Relaxed surfaces of Mg3In (Pm-3m)

Miller indices refer to the conventional cell with roughly a = 4.5 Å. A slab's termination, or an adsorbate's site, needn't be the most stable one. Unless it was free, the lattice is the bulk crystal's, which may come from another functional.

A (221) slab (14 In and 42 Mg atoms), relaxed in r2SCAN:
56
Lattice="6.3124 0 0 0 18.9373 0 0 0 24.755" pbc="T T F"
Mg 1.584 1.378 7.238
Mg 4.729 1.378 7.238
Mg 3.156 8.294 7.82
In 0 8.214 7.872
Mg 0 17.791 7.991
In 3.156 17.786 8.008
Mg 1.59 5.706 8.547
Mg 4.723 5.706 8.547
Mg 1.57 15.234 8.743
Mg 4.742 15.234 8.743
In 3.156 3.108 9.222
Mg 0 3.059 9.346
Mg 3.156 12.615 9.438
In 0 12.679 9.44
Mg 1.555 9.984 9.927
Mg 4.757 9.984 9.927
Mg 1.582 0.461 10.24
Mg 4.731 0.461 10.24
Mg 0 7.316 10.815
In 3.156 7.345 10.82
In 0 16.79 11.022
Mg 3.156 16.795 11.025
Mg 1.58 4.679 11.533
Mg 4.732 4.679 11.533
Mg 1.582 14.188 11.757
Mg 4.731 14.188 11.757
In 0 2.104 12.377
Mg 3.156 2.104 12.377
Mg 0 11.573 12.377
In 3.156 11.573 12.377
Mg 1.582 8.957 12.998
Mg 4.731 8.957 12.998
Mg 1.58 18.466 13.222
Mg 4.732 18.466 13.222
In 0 6.355 13.733
Mg 3.156 6.351 13.73
Mg 0 15.83 13.94
In 3.156 15.801 13.935
Mg 1.582 3.747 14.515
Mg 4.731 3.747 14.515
Mg 1.555 13.162 14.828
Mg 4.757 13.162 14.828
In 0 10.467 15.315
Mg 3.156 10.531 15.317
Mg 0 1.15 15.409
In 3.156 1.1 15.533
Mg 1.57 7.911 16.011
Mg 4.742 7.911 16.011
Mg 1.59 17.439 16.207
Mg 4.723 17.439 16.207
In 3.156 5.36 16.747
Mg 0 5.354 16.763
In 0 14.931 16.883
Mg 3.156 14.851 16.935
Mg 1.584 2.831 17.517
Mg 4.729 2.831 17.517

A (211) slab (7 In and 21 Mg atoms), relaxed in r2SCAN with the first 12 atoms held:
28
Lattice="6.3124 0 0 0 7.7311 0 0 0 26.1846" pbc="T T F"
Mg 1.578 2.577 10.814
Mg 4.734 2.577 10.814
In 0 5.154 11.726
Mg 3.156 5.154 11.726
Mg 1.578 0 12.637
Mg 4.734 0 12.637
Mg 0 2.577 13.548
In 3.156 2.577 13.548
Mg 1.578 5.154 14.459
Mg 4.734 5.154 14.459
In 0 0 15.37
Mg 3.156 0 15.37
Mg 1.584 0.238 7.277
Mg 4.728 0.238 7.277
In 0 2.711 8.132
Mg 3.156 2.72 8.053
Mg 1.558 5.227 8.948
Mg 4.754 5.227 8.948
Mg 0 0.023 9.941
In 3.156 0.006 9.943
Mg 1.576 2.566 16.231
Mg 4.737 2.566 16.231
In 3.156 5.134 17.206
Mg 0 5.011 17.362
Mg 1.582 7.627 18.086
Mg 4.73 7.627 18.086
In 0 2.349 18.896
Mg 3.156 2.571 18.901
